Relaxed surfaces of MgRhP (P-62m)

Miller indices refer to the conventional cell with roughly a = 6.4 Å, c = 3.7 Å. A slab's termination, or an adsorbate's site, needn't be the most stable one. Unless it was free, the lattice is the bulk crystal's, which may come from another functional.

A (11-21) slab (15 Mg, 15 P and 15 Rh atoms), relaxed in r2SCAN with the first 15 atoms held:
45
Lattice="7.3816 0 0 -0.8926 7.3275 0 0 0 25.253" pbc="T T F"
P 3.731 4.213 10.799
Rh 5.338 6.028 10.825
P 2.798 0.381 12.009
P 0.04 2.824 12.009
Mg 5.34 1.167 12.21
Mg 0.513 5.442 12.21
Rh 5.338 3.989 12.6
Rh 3.315 5.782 12.6
Mg 2.582 2.916 12.815
Rh 0.715 0.807 13.244
P 5.597 6.32 13.218
P 4.664 2.488 14.428
P 1.906 4.93 14.428
Mg 3.271 0.221 14.63
Mg -0.176 3.274 14.63
P 5.557 3.437 7.116
P 2.74 5.932 7.116
Mg 4.249 1.21 7.382
Mg 0.687 4.364 7.382
Mg 5.411 6.111 7.798
Rh 7.059 1.776 8.039
Rh 0.909 7.222 8.039
P 1.924 2.173 8.349
Rh 3.51 3.964 8.436
P 5.597 0.71 9.585
P 0.028 5.642 9.585
Mg 6.009 3.394 9.786
Mg 2.643 6.376 9.786
Rh 3.509 1.911 10.245
Rh 1.473 3.714 10.245
Mg 0.759 0.857 10.39
Rh 6.016 0.518 15.017
Rh -0.213 6.034 15.017
Mg 4.455 5.031 15.205
P 0.916 1.034 15.614
Rh 2.589 2.924 15.567
Mg 5.048 2.221 17.103
P 6.473 4.557 17.078
Mg 1.595 5.28 17.103
P 3.741 6.976 17.078
Rh 2.556 0.746 17.208
Rh 0.432 2.628 17.208
Rh 4.176 4.715 17.715
Mg 6.299 7.113 17.695
P 2.631 2.971 17.992

A (20-21) slab (30 Mg, 30 P and 30 Rh atoms), relaxed in r2SCAN:
90
Lattice="6.3811 0 0 0 18.5063 0 0 0 25.421" pbc="T T F"
Rh 4.781 1.598 7.642
P 3.123 5.589 7.815
P 6.341 14.816 7.8
Mg 5.261 17.338 7.836
Mg 1.825 7.921 7.909
Mg 5.932 12.276 8.217
Mg 2.637 3.091 8.281
P 6.358 3.118 8.319
Mg 4.995 7.337 8.442
P 6.316 9.615 8.403
P 3.289 12.446 8.445
Mg 1.848 16.513 8.448
Rh 0.902 0.827 8.542
Rh 0.872 5.347 8.498
Rh 3.961 10.296 8.499
Rh 4.105 14.681 8.504
P 3.179 0.329 8.565
Rh 1.615 13.753 9.431
Rh 4.772 4.508 9.459
P 3.155 8.61 10.002
Mg 1.793 10.893 10.007
P 0.042 17.808 10.136
Mg 5.062 1.654 10.21
Mg 2.618 5.978 10.443
P 6.297 6.065 10.427
Rh 0.728 3.547 10.548
Rh 0.765 8.383 10.543
Mg 5.856 15.246 10.476
P 3.158 15.33 10.477
Rh 3.979 13.039 10.636
Rh 3.998 17.604 10.567
Mg 5.078 10.342 10.827
P 0.013 12.619 10.847
P 3.158 3.359 10.916
Mg 1.885 1.066 10.956
Rh 4.761 7.529 11.55
Rh 1.624 16.728 11.633
Mg 5.062 4.581 12.291
P 3.199 11.516 12.344
Mg 1.891 13.857 12.282
P 6.351 2.245 12.442
Rh 0.75 6.608 12.58
Mg 2.632 8.949 12.654
P 6.377 8.955 12.678
Rh 4 15.822 12.651
P 3.187 18.156 12.744
Rh 3.941 1.997 12.841
Rh 0.809 11.29 12.77
Mg 5.823 18.163 12.767
P 3.161 6.36 12.979
Mg 1.871 4.024 13.13
Mg 5.081 13.255 13.139
P 0.008 15.595 13.077
Rh 4.815 10.384 13.788
Rh 1.571 1.076 13.871
P 6.348 5.246 14.505
Mg 5.075 7.539 14.465
P 3.204 14.493 14.574
Mg 1.888 16.769 14.594
Rh 0.788 14.072 14.785
Rh 3.955 0.222 14.878
Rh 3.919 5.058 14.873
Rh 0.807 9.508 14.854
P 6.348 11.781 14.944
Mg 2.666 11.865 14.945
P 3.106 2.541 14.994
Mg 5.809 2.627 14.978
Mg 1.871 6.951 15.211
P 3.233 9.304 15.285
Mg 4.984 16.219 15.414
P 6.346 18.502 15.419
Rh 1.581 4.097 15.962
Rh 4.805 13.359 15.99
Rh 4.062 3.258 16.923
Rh 4.093 7.778 16.879
P 6.37 8.276 16.856
Rh 0.915 12.431 16.917
Rh 0.77 16.815 16.922
Mg 1.805 1.269 16.979
Mg 5.039 10.598 16.973
P 0.098 14.666 16.976
P 3.125 17.497 17.018
P 3.167 5.488 17.102
Mg 5.828 5.514 17.14
Mg 2.742 14.836 17.204
Mg 5.015 0.684 17.512
P 6.313 3.016 17.606
Mg 2.07 9.773 17.585
P 3.15 12.296 17.621
Rh 1.59 7.008 17.779

A (21-31) slab (18 Mg, 18 P and 18 Rh atoms), relaxed in r2SCAN with the first 22 atoms held:
54
Lattice="7.3816 0 0 0.973 9.7393 0 0 0 24.9577" pbc="T T F"
P 6.489 0.827 10.507
Rh 7.204 8.155 10.487
P 4.664 4.513 10.81
Mg 7.206 5.324 10.811
Mg 4.448 7.168 10.962
Mg 3.271 2.368 11.569
Rh 6.073 2.793 11.862
Rh 2.58 5.233 11.902
P 3.771 9.521 12.024
Rh 0.715 1.057 12.307
P 0.973 3.468 12.327
P 6.529 7.155 12.631
Mg 1.69 7.966 12.631
Mg 5.34 0.071 12.782
Mg 5.136 5.009 13.389
Rh 0.557 5.435 13.682
Rh 4.446 7.874 13.722
P 4.664 2.423 13.844
Rh 2.58 3.699 14.128
P 2.838 6.11 14.147
P 0.04 0.057 14.451
Mg 2.582 0.868 14.451
P 1.887 8.945 7.169
Mg 3.447 0.107 7.37
Mg 0.632 1.832 7.426
Mg 7.967 6.833 7.936
P 7.41 4.218 8.214
Rh 7.267 9.69 8.307
Rh 3.376 7.498 8.49
P 5.652 7.953 8.618
P 2.815 2.029 8.899
Mg 5.356 2.704 8.872
Rh 5.502 5.657 8.878
Mg 2.73 4.681 8.951
Mg 2.386 9.573 9.779
Rh 4.23 0.218 10.092
Rh 0.777 2.689 10.125
P 1.892 6.873 10.217
Mg 7.22 2.705 14.556
Mg 6.881 7.621 15.214
Rh 5.372 0.783 15.394
Rh 2.338 8.026 15.478
P 6.511 5.03 15.783
Rh 4.437 6.151 15.803
P 4.476 8.522 16.221
Mg 4.367 3.48 16.339
P 1.873 2.769 16.458
Mg 1.628 5.421 16.595
Rh 3.258 0.99 17.036
Mg 0.5 0.481 17.068
Rh 6.974 3.082 17.076
P 0.949 7.76 17.489
Rh 6.349 8.904 17.477
P 5.449 1.465 17.694

A (10-11) slab (24 Mg, 24 P and 24 Rh atoms), relaxed in r2SCAN:
72
Lattice="6.3811 0 0 0 13.313 0 0 0 26.6629" pbc="T T F"
Mg 5.041 4.015 7.565
Mg 2.008 10.75 7.648
Rh 4.813 1.225 7.661
P 3.266 12.866 8.038
P 6.286 6.171 8.088
Rh 0.936 0.033 8.225
Rh 3.955 6.713 8.264
Mg 5.862 8.678 8.745
Mg 2.664 2.126 8.762
P 0.098 2.161 8.777
P 3.257 8.791 8.84
P 6.347 11.248 8.997
P 3.086 4.665 9.053
Rh 0.755 4.304 9.547
Rh 3.985 11.004 9.548
Mg 1.793 6.872 9.933
Mg 5.08 0.204 10.032
Rh 1.613 9.831 10.337
Rh 4.766 3.197 10.359
Mg 5.013 6.099 10.512
Mg 1.866 12.751 10.505
Rh 0.742 2.069 11.129
Rh 3.981 8.787 11.179
P 3.169 1.605 11.308
P 0.004 8.258 11.267
Mg 2.634 4.179 11.757
P 6.351 4.228 11.77
Mg 5.848 10.82 11.754
P 3.198 10.895 11.773
P 6.372 0.039 12.299
P 3.181 6.712 12.284
Rh 0.777 6.353 12.627
Rh 3.971 12.998 12.653
Mg 1.879 8.926 13.046
Mg 5.057 2.262 13.05
Rh 1.609 11.813 13.302
Rh 4.799 5.187 13.361
Mg 1.866 1.425 13.612
Mg 5.07 8.074 13.617
Rh 0.78 4.002 14.01
Rh 3.968 10.647 14.036
P 3.182 3.648 14.364
P 6.371 10.288 14.379
P 0.008 6.105 14.89
Mg 2.658 6.18 14.909
P 3.16 12.772 14.893
Mg 5.825 12.821 14.906
P 6.359 2.082 15.354
P 3.195 8.742 15.395
Rh 3.933 1.619 15.534
Rh 0.791 8.213 15.484
Mg 5.057 4.249 16.158
Mg 1.822 10.902 16.151
Rh 1.576 0.49 16.304
Rh 4.803 7.169 16.326
Mg 1.89 3.484 16.631
Mg 4.983 10.128 16.73
Rh 0.795 5.996 17.115
Rh 3.946 12.696 17.116
P 6.276 12.335 17.61
P 3.157 5.752 17.666
P 0.066 8.21 17.823
P 3.289 1.526 17.886
Mg 5.855 1.561 17.9
Mg 2.672 8.322 17.918
Rh 4.126 3.654 18.438
Rh 0.765 10.287 18.398
P 0.076 4.134 18.625
P 3.095 10.829 18.575
Rh 1.623 2.462 19.002
Mg 5.198 6.25 19.015
Mg 1.851 12.985 19.097
